Relaxed structures from a DFT study of these cases:
- bis(ethylcyclopentadienyl)ruthenium adsorbed on a full inhibitor layer of trimethoxy(propyl)silane (bound by Si(nPr)(OMe)3 + H* → SiC5H13O2* + CH4O; 2.0 per nm²) on amorphous TiO2 with 4.1 OH per nm²
- the reaction O-H* + Ru(EtCp)2 → O-Ru(EtCp)* + EtCpH (Ru(EtCp)2 = bis(ethylcyclopentadienyl)ruthenium) at a full inhibitor layer of trimethoxy(propyl)silane (bound by Si(nPr)(OMe)3 + H* → SiC5H13O2* + CH4O; 2.0 per nm²) on amorphous TiO2 with 4.1 OH per nm²
- the reaction O-[C5H13O2Si]* + Ru(EtCp)2 → O-Ru(EtCp)* + [C5H13O2Si]EtCp (Ru(EtCp)2 = bis(ethylcyclopentadienyl)ruthenium) at a full inhibitor layer of trimethoxy(propyl)silane (bound by Si(nPr)(OMe)3 + H* → SiC5H13O2* + CH4O; 2.0 per nm²) on amorphous TiO2 with 4.1 OH per nm²
- bis(ethylcyclopentadienyl)ruthenium adsorbed on a full inhibitor layer of trimethoxy(propyl)silane (bound by Si(nPr)(OMe)3 + H* → SiC5H13O2* + CH4O; 2.0 per nm²), less one molecule per cell, on amorphous TiO2 with 4.1 OH per nm²
- the reaction O-H* + Ru(EtCp)2 → O-Ru(EtCp)* + EtCpH (Ru(EtCp)2 = bis(ethylcyclopentadienyl)ruthenium) at a full inhibitor layer of trimethoxy(propyl)silane (bound by Si(nPr)(OMe)3 + H* → SiC5H13O2* + CH4O; 2.0 per nm²), less one molecule per cell, on amorphous TiO2 with 4.1 OH per nm²

They can include metastable forms and reference structures, such as a clean host or a free molecule. Learned potentials proposed many of the starting structures, and made any amorphous part.

A slab (C29H60O81RuSi3Ti36), relaxed in r2SCAN+rVV10 with the first 47 atoms held:
210
Lattice="13 0 0 -6.5 11.2583 0 0 0 32.5" pbc="T T F"
O 7.145 3.862 6
O -3.152 5.491 6.403
O 4.19 3.112 6.476
O 3.922 0.177 6.751
Ti 8.773 4.061 6.781
O -2.293 8.465 6.923
O 9.6 2.466 7.042
Ti 5.65 3.967 7.07
Ti -2.344 6.75 7.476
Ti 3.905 1.723 7.724
O 5.365 5.664 7.66
Ti -2.189 10.043 7.885
O -0.652 6.258 7.987
Ti 9.406 1.253 8.396
O 8.118 4.448 8.43
O 4.618 8.38 8.356
O 4.009 11.092 8.418
O 5.609 2.754 8.466
O 7.615 0.843 8.588
O 2.293 1.978 8.579
O -0.467 9.516 8.633
O -3.709 9.711 8.83
Ti 5.281 6.845 9.042
O 4.681 0.531 9.054
O -3.212 6.684 9.059
O 7.301 7.459 9.077
O 1.489 4.777 9.332
O 6.505 10.214 9.358
Ti 4.756 9.804 9.48
Ti 6.247 1.338 9.596
Ti 8.244 5.801 9.605
Ti 0.101 5.889 9.558
Ti -5.105 9.102 9.731
O 9.809 2.031 9.945
O 3.756 6.204 9.909
Ti 1.299 1.832 10.098
Ti 0.307 9.35 10.187
O 2.165 9.78 10.227
O -0.526 1.768 10.281
O 6.402 5.481 10.282
O 0.693 7.411 10.531
Ti 2.87 4.807 10.566
O -1.097 5.112 10.661
O 4.293 3.589 10.766
O 5.373 8.192 10.752
O -0.17 11.157 10.923
O 1.778 0.325 10.963
O 6.791 2.549 11.077
Ti 10.977 1.424 11.206
O 8.879 5.033 11.154
O 1.828 3.08 11.322
O -1.378 8.99 11.272
O 4.411 10.697 11.323
Ti 5.827 4.224 11.429
O -4.341 8.781 11.406
Ti -2.472 4.959 11.82
Ti 2.64 10.17 11.968
O 8.799 0.753 12.138
O 10.665 3.074 12.112
O 1.974 5.509 12.103
Ti 1.503 7.284 12.285
Ti 5.055 7.469 12.345
O 3.11 8.095 12.334
Ti -2.812 8.597 12.331
O 4.732 5.568 12.409
O 0.917 9.361 12.432
O -2.484 6.774 12.517
Ti -0.736 10.475 12.613
Ti 2.087 0.026 12.719
Ti 7.508 1.909 12.757
O -2.689 10.652 12.76
O 6.843 7.02 12.917
O 11.809 1.198 13.095
Ti 1.826 3.363 13.171
O 6.346 3.809 13.29
O -5.799 10.242 13.292
O 6.407 0.683 13.553
O 1.934 1.592 13.563
O 5.332 8.813 13.633
O 0.198 3.763 13.831
O -2.289 4.759 13.773
H 0.125 5.858 13.828
O 0.374 6.799 13.775
Ti 5.3 10.736 13.818
Ti -1.505 3.012 13.857
O -1.2 9.117 13.939
Ti 7.275 8.349 13.996
O 3.409 10.403 13.98
O -3.813 8.2 14.059
O 8.421 2.601 14.185
O 3.277 3.862 14.15
Ti 4.793 4.819 14.206
Ti -3.005 6.438 14.399
O 4.287 6.508 14.779
H 7.614 0.451 15.006
O 8.49 5.624 15.016
Ti 7.549 4.082 15.107
Ti -0.416 8.153 15.185
O 1.456 8.622 15.153
O 10.894 2.513 15.447
O -1.687 6.841 15.544
O 5.818 11.112 15.494
H 0.614 2.546 15.622
Ti 2.63 9.811 15.612
O 8.24 0.312 15.746
O 5.873 4.503 15.675
O 6.748 7.912 15.697
O -4.642 10.706 15.716
H -2.59 10.916 15.781
Ti 5.031 7.489 16.102
Ti 9.314 1.914 16.232
H 1.962 4.545 16.201
O 4.066 9.012 16.35
H -3.217 9.352 16.319
C -3.391 10.428 16.338
Si 0.612 0.255 16.425
H 2.964 2.258 16.431
C 0.815 2.077 16.582
O 8.224 3.307 16.644
O -0.661 9.085 16.776
H 6.341 0.897 16.943
C 2.162 2.589 17.1
H -0.001 2.407 17.236
C 2.183 4.113 17.179
H -3.37 10.778 17.375
H 3.158 4.487 17.496
H 1.881 7.546 17.549
H 9.57 5.585 17.601
H -5.234 9.132 17.647
O 9.941 1.224 17.692
O 4.883 6.627 17.702
H 7.554 7.054 17.666
O 1.718 9.63 17.724
C 6.108 0.486 17.926
H -1.449 4.023 17.857
H 1.425 4.48 17.878
H -3.06 7.281 17.895
Si 0.058 9.949 17.938
H 5.013 0.499 17.989
O -6.059 11.012 17.973
H 2.386 2.158 18.085
C -3.545 6.398 18.321
C 2.125 8.345 18.258
H 7.198 4.666 18.37
H 3.197 8.363 18.414
C 7.22 9.69 18.405
C 7.989 6.677 18.593
H 6.295 9.157 18.636
H 6.644 2.429 18.669
H 4.419 10.306 18.796
C -1.598 3.686 18.873
H -0.824 7.422 18.874
C 6.667 1.399 19.035
H 9.193 3.803 19.136
C 7.131 5.502 19.075
Si 5.378 6.082 19.147
H 7.724 1.175 19.22
H -3.005 6.128 19.23
H 1.622 8.164 19.205
H 7.913 7.489 19.322
H -5.175 9.74 19.316
Ru 10.948 1.647 19.389
O -0.351 9.384 19.419
H 0.461 3.04 19.511
C 10.165 3.591 19.558
H 2.546 5.734 19.616
O 4.444 4.867 19.729
C -0.813 8.083 19.744
C -0.586 3.157 19.753
C 4.25 10.739 19.775
H 4.826 1.626 20.137
H 7.457 5.127 20.053
O 5.19 7.393 20.134
H -1.831 8.15 20.135
C 5.857 1.313 20.322
H 2.647 4.125 20.347
C 3.15 5.09 20.261
H 12.812 0.032 20.364
H 2.129 10.65 20.401
H -0.169 7.65 20.516
H 3.043 9.162 20.561
C 5.261 11.23 20.621
H 5.836 0.295 20.715
C 3.118 10.255 20.655
C 10.388 3.042 20.877
C -1.199 2.838 20.998
H 6.258 1.974 21.094
H 3.209 5.547 21.255
H 8.412 2.592 21.467
C 5.685 7.395 21.461
H 6.777 7.497 21.473
H -0.7 2.426 21.862
C 9.352 2.9 21.935
H 8.857 5.017 22.01
H 5.421 6.475 21.997
H 5.254 8.249 21.987
C 3.558 10.592 22.05
C 4.788 11.136 22.007
H 0.778 10.221 22.29
H 9.641 2.106 22.626
C 9.15 4.216 22.692
H 11.861 0.195 22.871
H 7.687 0.542 22.947
C 1.267 10.727 23.124
H 10.071 4.525 23.19
C 2.728 10.291 23.253
H 8.37 4.112 23.449
H 2.747 9.206 23.427
H 0.711 10.49 24.032
H 3.186 10.75 24.134

A slab (C22H50O81RuSi3Ti36), relaxed in r2SCAN+rVV10 with the first 47 atoms held:
193
Lattice="13 0 0 -6.5 11.2583 0 0 0 32.5" pbc="T T F"
O 7.145 3.862 6
O -3.152 5.491 6.403
O 4.19 3.112 6.476
O 3.922 0.177 6.751
Ti 8.773 4.061 6.781
O -2.293 8.465 6.923
O 9.6 2.466 7.042
Ti 5.65 3.967 7.07
Ti -2.344 6.75 7.476
Ti 3.905 1.723 7.724
O 5.365 5.664 7.66
Ti -2.189 10.043 7.885
O -0.652 6.258 7.987
Ti 9.406 1.253 8.396
O 8.118 4.448 8.43
O 4.618 8.38 8.356
O 4.009 11.092 8.418
O 5.609 2.754 8.466
O 7.615 0.843 8.588
O 2.293 1.978 8.579
O -0.467 9.516 8.633
O -3.709 9.711 8.83
Ti 5.281 6.845 9.042
O 4.681 0.531 9.054
O -3.212 6.684 9.059
O 7.301 7.459 9.077
O 1.489 4.777 9.332
O 6.505 10.214 9.358
Ti 4.756 9.804 9.48
Ti 6.247 1.338 9.596
Ti 8.244 5.801 9.605
Ti 0.101 5.889 9.558
Ti -5.105 9.102 9.731
O 9.809 2.031 9.945
O 3.756 6.204 9.909
Ti 1.299 1.832 10.098
Ti 0.307 9.35 10.187
O 2.165 9.78 10.227
O -0.526 1.768 10.281
O 6.402 5.481 10.282
O 0.693 7.411 10.531
Ti 2.87 4.807 10.566
O -1.097 5.112 10.661
O 4.293 3.589 10.766
O 5.373 8.192 10.752
O -0.17 11.157 10.923
O 1.778 0.325 10.963
O 6.792 2.578 11.073
Ti 10.991 1.418 11.202
O 8.911 5.054 11.162
O 1.803 3.09 11.335
O -1.378 8.976 11.28
O 4.378 10.712 11.279
Ti 5.807 4.255 11.445
O -4.365 8.741 11.42
Ti -2.444 4.939 11.846
Ti 2.65 10.146 11.952
O 10.698 3.046 12.148
O 1.965 5.527 12.099
O 8.775 0.724 12.167
Ti 1.528 7.308 12.288
Ti -2.825 8.559 12.334
O 4.693 5.622 12.356
Ti 5.075 7.538 12.377
O 3.127 8.161 12.356
O 0.924 9.355 12.422
O -2.405 6.752 12.546
Ti -0.747 10.444 12.614
Ti 2.149 0.049 12.72
Ti 7.484 1.885 12.702
O -2.683 10.591 12.74
O 6.801 7.005 12.994
O 11.917 1.169 13.067
Ti 1.869 3.38 13.204
O 6.301 3.883 13.32
O 6.267 0.762 13.455
O 2.178 1.629 13.549
O 5.446 8.993 13.521
O -5.534 10.299 13.625
O -2.191 4.729 13.801
Ti -1.46 2.957 13.889
H 0.218 5.966 13.937
O 0.519 6.886 13.859
O 0.26 3.629 13.966
Ti 7.321 8.358 14.042
O -1.148 9.167 13.983
Ti 5.33 10.826 13.995
O 8.416 2.65 14.11
O -3.774 8.139 14.067
O 3.239 4.014 14.219
Ti 4.742 4.997 14.175
O 3.492 10.609 14.19
Ti -2.885 6.416 14.449
O 4.249 6.717 14.651
H 7.099 0.382 14.911
Ti 7.457 4.185 15.041
O 8.627 5.564 15.117
Ti -0.296 8.266 15.247
O 1.467 8.877 15.286
O 10.837 2.342 15.416
O 12.488 0.008 15.603
O 7.766 0.347 15.623
O 5.873 4.861 15.628
O -1.567 6.842 15.551
H 2.197 1.675 15.718
O 6.727 7.967 15.707
Ti 8.994 1.853 15.888
Ti 2.659 10.105 15.871
H -3.346 10.664 15.959
Ti 4.998 7.537 16.114
H 0.97 2.723 16.356
O 4.075 9.048 16.391
O 7.906 3.174 16.511
H -3.619 8.991 16.472
C 1.573 1.843 16.601
H 4.257 2.534 16.624
Si 0.542 0.329 16.795
O -0.713 9.115 16.832
C -3.693 10.032 16.783
O 9.767 0.514 16.927
H 3.339 3.968 17.051
H 9.809 4.632 17.085
O -5.036 10.308 17.154
H 5.764 0.69 17.395
C 3.674 2.997 17.425
H -0.517 4.542 17.476
H -3.04 10.185 17.642
Ru 10.978 2.077 17.686
O 4.827 6.701 17.725
C 2.493 2.113 17.802
C 10.318 4.087 17.864
O 1.634 9.716 17.859
H -3.18 6.79 17.95
O 12.547 0.524 18.119
C -1.264 4.055 18.086
Si -0.03 9.791 18.119
H 2.868 1.168 18.209
H 7.698 8.01 18.19
H 5.199 9.879 18.237
H 4.343 3.178 18.268
H 7.484 5.47 18.28
C 5.89 0.267 18.397
H 1.92 2.575 18.613
H -0.612 7.002 18.643
H 4.891 0.238 18.846
H 7.83 1.085 18.865
C 9.697 3.275 18.863
C -3.443 7.221 18.919
H 3.273 8.977 18.871
C 5.693 10.606 18.878
H 6.512 2.221 19.05
H 8.634 3.114 18.953
C 8.054 7.425 19.044
H -2.899 8.163 19.014
C 2.506 9.736 19.006
H 2.788 5.184 19.107
C 7.267 6.11 19.145
H 2.965 10.721 19.071
C 6.8 1.18 19.227
C -1.033 3.225 19.208
Si 5.442 6.405 19.194
H 1.007 7.294 19.331
H 6.598 10.174 19.303
C -0.064 7.495 19.451
O -0.324 8.895 19.461
H -0.058 2.921 19.559
C 10.716 2.719 19.716
H -3.074 6.542 19.695
H 5.016 10.915 19.67
O 4.714 5.115 19.899
H 7.847 8.036 19.93
H 1.936 9.524 19.912
H 7.586 5.545 20.03
C 3.305 5.073 20.066
O 5.063 7.752 20.075
H -0.397 7.081 20.403
H 3.042 4.106 20.495
C 6.736 0.888 20.721
H 2.963 5.865 20.741
H 9.911 1.054 20.781
H 0.521 11.116 20.945
C 10.497 1.955 20.988
H -0.538 1.02 21.101
H 5.719 1.029 21.095
H 7.391 1.555 21.286
C 5.303 7.817 21.469
H 9.866 2.566 21.644
C 11.783 1.604 21.725
H 6.374 7.906 21.686
H 4.797 8.701 21.864
H -0.687 2.507 22.034
H 4.919 6.932 21.987
H 11.568 1.021 22.621

A slab (C29H60O81RuSi3Ti36), relaxed in r2SCAN+rVV10 with the first 47 atoms held:
210
Lattice="13 0 0 -6.5 11.2583 0 0 0 32.5" pbc="T T F"
O 7.145 3.862 6
O -3.152 5.491 6.403
O 4.19 3.112 6.476
O 3.922 0.177 6.751
Ti 8.773 4.061 6.781
O -2.293 8.465 6.923
O 9.6 2.466 7.042
Ti 5.65 3.967 7.07
Ti -2.344 6.75 7.476
Ti 3.905 1.723 7.724
O 5.365 5.664 7.66
Ti -2.189 10.043 7.885
O -0.652 6.258 7.987
Ti 9.406 1.253 8.396
O 8.118 4.448 8.43
O 4.618 8.38 8.356
O 4.009 11.092 8.418
O 5.609 2.754 8.466
O 7.615 0.843 8.588
O 2.293 1.978 8.579
O -0.467 9.516 8.633
O -3.709 9.711 8.83
Ti 5.281 6.845 9.042
O 4.681 0.531 9.054
O -3.212 6.684 9.059
O 7.301 7.459 9.077
O 1.489 4.777 9.332
O 6.505 10.214 9.358
Ti 4.756 9.804 9.48
Ti 6.247 1.338 9.596
Ti 8.244 5.801 9.605
Ti 0.101 5.889 9.558
Ti -5.105 9.102 9.731
O 9.809 2.031 9.945
O 3.756 6.204 9.909
Ti 1.299 1.832 10.098
Ti 0.307 9.35 10.187
O 2.165 9.78 10.227
O -0.526 1.768 10.281
O 6.402 5.481 10.282
O 0.693 7.411 10.531
Ti 2.87 4.807 10.566
O -1.097 5.112 10.661
O 4.293 3.589 10.766
O 5.373 8.192 10.752
O -0.17 11.157 10.923
O 1.778 0.325 10.963
O 6.79 2.583 11.047
Ti 10.996 1.411 11.199
O 8.897 5.047 11.16
O 1.804 3.124 11.287
O -1.382 8.974 11.277
O 4.379 10.701 11.299
Ti 5.807 4.26 11.445
O -4.347 8.648 11.376
Ti -2.462 4.945 11.837
Ti 2.637 10.14 11.95
O 10.699 3.048 12.121
O 1.96 5.515 12.114
O 8.743 0.697 12.173
Ti 1.492 7.314 12.298
Ti -2.846 8.549 12.326
O 4.706 5.599 12.414
Ti 5.048 7.509 12.364
O 3.107 8.131 12.372
O 0.914 9.344 12.422
O -2.416 6.749 12.561
Ti -0.802 10.441 12.585
Ti 7.436 1.871 12.677
O -2.732 10.594 12.694
Ti 2.083 0.072 12.771
O 6.805 7.017 12.955
O 11.866 1.163 13.109
Ti 1.794 3.502 13.139
O 6.356 3.852 13.293
O -5.771 10.219 13.257
O 6.186 0.781 13.412
O 1.909 1.727 13.432
O 5.321 8.876 13.645
O -2.337 4.706 13.792
O 0.458 6.873 13.841
Ti -1.503 2.983 13.87
O 0.174 3.801 13.876
H 0.158 5.948 13.908
Ti 7.283 8.357 13.997
O -1.154 9.191 13.99
Ti 5.364 10.778 13.976
O 8.396 2.563 14.107
O -3.81 8.165 14.058
O 3.255 3.934 14.168
Ti 4.783 4.865 14.226
O 3.503 10.592 14.228
Ti -2.971 6.405 14.442
H 7.092 0.313 14.769
O 4.327 6.539 14.829
H 4.002 1.118 14.952
Ti 7.524 4.051 15.087
O 8.504 5.561 15.087
O -4.15 11.128 15.148
Ti -0.355 8.242 15.261
O 10.807 2.384 15.393
O 1.403 8.779 15.369
H -2.156 10.679 15.405
O 7.754 0.265 15.482
O -1.635 6.817 15.516
C 3.679 0.265 15.552
O 6.223 11.088 15.563
H 0.598 2.651 15.75
O 5.871 4.471 15.689
O 6.767 7.993 15.713
Ti 9.091 1.695 15.815
Ti 2.646 10.052 15.842
Si 1.143 0.339 16.2
H 1.613 4.804 16.249
Ti 5.053 7.546 16.158
H 3.081 2.797 16.396
O 4.036 8.989 16.444
H 3.683 0.547 16.605
C 1.026 2.135 16.609
O 8.183 3.062 16.557
O 9.635 0.347 16.916
O -0.851 9.064 16.866
H -3.926 9.217 16.924
C 2.252 2.918 17.094
C 1.951 4.41 17.211
H 6.458 0.784 17.299
H 0.244 2.167 17.375
H 2.842 4.97 17.504
H 7.884 6.665 17.487
H 9.59 4.814 17.572
O -4.969 10.895 17.622
H 11.307 2.781 17.671
H -2.71 6.419 17.746
H 1.299 7.375 17.694
O 5.007 6.678 17.773
C -4.452 9.584 17.811
H 1.157 4.606 17.94
H 7.734 8.899 18.042
O 1.489 9.439 18.044
H 5.593 10.375 17.952
H 2.599 2.523 18.057
Si -0.159 9.789 18.13
C 6.053 0.354 18.218
H 4.966 0.487 18.16
C 9.635 5.689 18.223
H 2.883 7.932 18.242
H 7.149 4.397 18.273
C 8.243 6.259 18.437
C 1.812 8.074 18.364
H -3.748 9.612 18.648
H 10.209 0.671 18.706
C 11.163 2.791 18.742
H -0.97 7.181 18.849
H 8.938 2.624 18.91
C 7.221 5.245 18.962
C 5.418 10.423 19.015
Si 5.553 6.014 19.141
H 8.3 7.108 19.129
H 3.273 9.817 19.137
H 6.613 2.19 19.185
H -2.909 5.386 19.171
C 6.571 1.125 19.441
C 9.893 2.689 19.41
H 1.527 7.858 19.397
O -0.706 9.138 19.536
H 0.225 3 19.572
H 7.599 0.818 19.664
C -0.839 2.921 19.742
O 4.545 4.859 19.732
H 2.662 5.752 19.678
C -1.174 7.814 19.715
C 4.167 10.121 19.654
H 7.542 4.831 19.928
H -2.255 7.821 19.876
H -5.652 11.128 19.855
Ru 11.167 0.979 19.965
C 6.332 10.812 20.027
O 5.583 7.268 20.225
C 3.298 5.147 20.331
H 4.673 1.309 20.449
H 2.787 4.202 20.525
H -0.691 7.379 20.595
C 5.683 0.951 20.668
C 10.095 2.771 20.815
H 1.553 9.802 20.856
C -1.492 2.885 21.014
H -0.887 11.162 20.962
C 4.305 10.298 21.059
H 3.427 5.68 21.28
C 5.642 10.757 21.275
H 7.265 7.07 21.428
H 6.051 1.527 21.522
H 8.149 2.308 21.49
C 6.171 7.09 21.497
H 8.236 0.055 21.735
C 1.876 10.235 21.804
C 9.025 2.847 21.853
H 8.714 3.897 21.931
H -0.997 2.929 21.972
H 5.839 6.162 21.979
H 5.885 7.932 22.132
C 3.327 9.899 22.115
H 3.43 8.813 22.238
H 6.055 11.018 22.239
H 1.214 9.854 22.583
H 3.628 10.34 23.07
H 9.814 1.316 23.162
C 9.444 2.34 23.226
H 10.235 2.958 23.656
H 8.601 2.356 23.918

A slab (C17H38O79RuSi2Ti36), relaxed in r2SCAN+rVV10 with the first 47 atoms held:
173
Lattice="13 0 0 -6.5 11.2583 0 0 0 32.5" pbc="T T F"
O 7.145 3.862 6
O -3.152 5.491 6.403
O 4.19 3.112 6.476
O 3.922 0.177 6.751
Ti 8.773 4.061 6.781
O -2.293 8.465 6.923
O 9.6 2.466 7.042
Ti 5.65 3.967 7.07
Ti -2.344 6.75 7.476
Ti 3.905 1.723 7.724
O 5.365 5.664 7.66
Ti -2.189 10.043 7.885
O -0.652 6.258 7.987
Ti 9.406 1.253 8.396
O 8.118 4.448 8.43
O 4.618 8.38 8.356
O 4.009 11.092 8.418
O 5.609 2.754 8.466
O 7.615 0.843 8.588
O 2.293 1.978 8.579
O -0.467 9.516 8.633
O -3.709 9.711 8.83
Ti 5.281 6.845 9.042
O 4.681 0.531 9.054
O -3.212 6.684 9.059
O 7.301 7.459 9.077
O 1.489 4.777 9.332
O 6.505 10.214 9.358
Ti 4.756 9.804 9.48
Ti 6.247 1.338 9.596
Ti 8.244 5.801 9.605
Ti 0.101 5.889 9.558
Ti -5.105 9.102 9.731
O 9.809 2.031 9.945
O 3.756 6.204 9.909
Ti 1.299 1.832 10.098
Ti 0.307 9.35 10.187
O 2.165 9.78 10.227
O -0.526 1.768 10.281
O 6.402 5.481 10.282
O 0.693 7.411 10.531
Ti 2.87 4.807 10.566
O -1.097 5.112 10.661
O 4.293 3.589 10.766
O 5.373 8.192 10.752
O -0.17 11.157 10.923
O 1.778 0.325 10.963
O 6.779 2.581 11.064
Ti 10.989 1.409 11.2
O 8.9 5.039 11.153
O -1.384 8.99 11.277
O 4.384 10.71 11.28
O 1.813 3.074 11.355
Ti 5.803 4.269 11.45
O -4.398 8.768 11.428
Ti -2.444 4.93 11.823
Ti 2.659 10.132 11.955
O 8.771 0.714 12.139
O 1.979 5.537 12.093
O 10.689 3.04 12.152
O 4.7 5.613 12.346
Ti 1.526 7.3 12.287
O 3.124 8.17 12.347
Ti -2.851 8.575 12.313
Ti 5.067 7.537 12.391
O 0.921 9.356 12.422
O -2.434 6.771 12.477
Ti -0.755 10.42 12.617
Ti 2.126 0.03 12.726
Ti 7.452 1.834 12.653
O -2.704 10.575 12.748
O 6.813 7.019 12.94
O 11.927 1.163 13.068
Ti 1.928 3.324 13.226
O 6.309 3.911 13.344
O 6.234 0.749 13.449
O 2.199 1.579 13.612
O 5.43 8.956 13.618
O -5.578 10.289 13.631
O -2.019 4.79 13.73
O 0.468 6.861 13.821
Ti -1.408 2.977 13.854
H 0.198 5.931 13.907
O 0.333 3.593 13.985
Ti 7.327 8.322 14.045
O -1.132 9.172 14.013
Ti 5.343 10.831 14.023
O 8.378 2.614 14.055
O -3.751 8.156 14.057
O 3.309 3.987 14.214
Ti 4.775 5.021 14.186
O 3.485 10.62 14.151
Ti -2.826 6.437 14.373
O 4.229 6.715 14.539
O 8.67 5.529 14.845
H 7.065 0.373 14.92
Ti 7.513 4.186 15.008
Ti -0.295 8.22 15.25
O 10.755 2.489 15.341
O 1.496 8.772 15.271
O 12.444 0.126 15.622
O 7.79 0.351 15.574
O -1.573 6.838 15.563
H -3.772 10.905 15.586
Ti 9.043 1.851 15.732
O 5.986 4.934 15.674
O 6.783 7.776 15.689
Ti 2.614 10.058 15.82
H 1.735 2.175 15.979
Ti 4.902 7.651 16.024
H 1.732 4.701 16.191
O 4.085 9.236 16.421
O 8.104 3.148 16.47
H -0.398 3.442 16.64
H -3.378 9.487 16.563
C -3.756 10.507 16.605
Si 0.354 0.425 16.942
O 9.734 0.496 16.912
O -0.652 9.038 16.867
C 1.244 2.058 16.951
C 1.341 4.58 17.204
O -5.057 10.49 17.192
H -3.07 11.115 17.201
H 10.636 0.461 17.288
C 0.466 3.334 17.3
Ru 6.854 6.294 17.332
O 4.796 6.672 17.421
H 0.783 5.483 17.461
H -3.491 7.389 17.478
H 2.074 1.945 17.663
H 9.305 4.728 17.666
H 2.203 4.521 17.875
O 1.711 9.685 17.879
H 5.367 3.571 18.04
O 12.225 0.322 18.137
C 8.778 6.853 18.068
C 8.665 5.443 18.157
H -1.154 6.734 18.239
Si 0.112 9.348 18.248
H 0.053 3.248 18.312
H 5.609 0.292 18.389
H 3.598 9.528 18.68
C 7.721 7.447 18.847
H 7.637 3.005 18.861
C 7.519 5.115 18.982
H 7.537 8.506 18.953
C 2.606 9.834 19.004
C 5.562 3.527 19.114
H -2.617 9.722 19.062
C -0.708 10.758 19.127
C -0.813 6.997 19.244
O 0.169 8.025 19.205
H 2.622 10.878 19.319
C 7.046 3.755 19.39
C 6.965 6.366 19.416
C 12.551 0.409 19.517
H 3.344 0.876 19.459
H 5.246 2.553 19.491
H 4.943 4.293 19.585
H 0.27 1.211 19.709
H -0.363 6.118 19.707
H -1.679 7.305 19.838
H 2.275 9.19 19.821
C -2.028 10.31 19.776
H 6.475 10.723 19.868
H -0.05 11.197 19.885
H 6.059 6.478 19.994
H 11.636 0.618 20.072
C 3.62 0.209 20.28
H 7.248 3.625 20.461
H -1.802 9.633 20.605
H -3.801 11.11 20.745
H 4.163 0.805 21.018

A molecule (C12H22O2Si), relaxed in r2SCAN+rVV10:
37
C12H22O2Si
Si -0.801 -0.042 -0.946
C 1.912 -2.038 -0.154
C 2.049 -0.763 -0.976
C 0.802 -0.428 -1.804
H 1.71 -2.898 -0.797
H 2.827 -2.25 0.402
H 1.094 -1.963 0.566
H 2.281 0.075 -0.315
H 2.903 -0.868 -1.653
H 1.003 0.431 -2.453
H 0.578 -1.258 -2.489
C -1.708 -2.545 -0.58
O -1.405 -1.271 -0.031
H -2.236 -2.455 -1.534
H -2.347 -3.076 0.126
H -0.797 -3.13 -0.735
C -3.199 0.592 -1.977
O -1.838 0.256 -2.188
H -3.302 1.64 -1.679
H -3.737 0.444 -2.914
H -3.657 -0.038 -1.207
C -0.806 1.44 0.237
C 0.221 1.277 1.305
C 0.104 0.311 2.438
C 1.393 0.116 3.223
C 1.219 2.17 1.058
C 0.883 2.972 -0.094
C -0.331 2.595 -0.566
H -1.841 1.488 0.595
H -0.687 0.66 3.116
H -0.258 -0.65 2.06
H 2.192 -0.248 2.574
H 1.253 -0.609 4.026
H 1.73 1.051 3.675
H 2.131 2.27 1.63
H 1.511 3.748 -0.511
H -0.848 2.995 -1.427
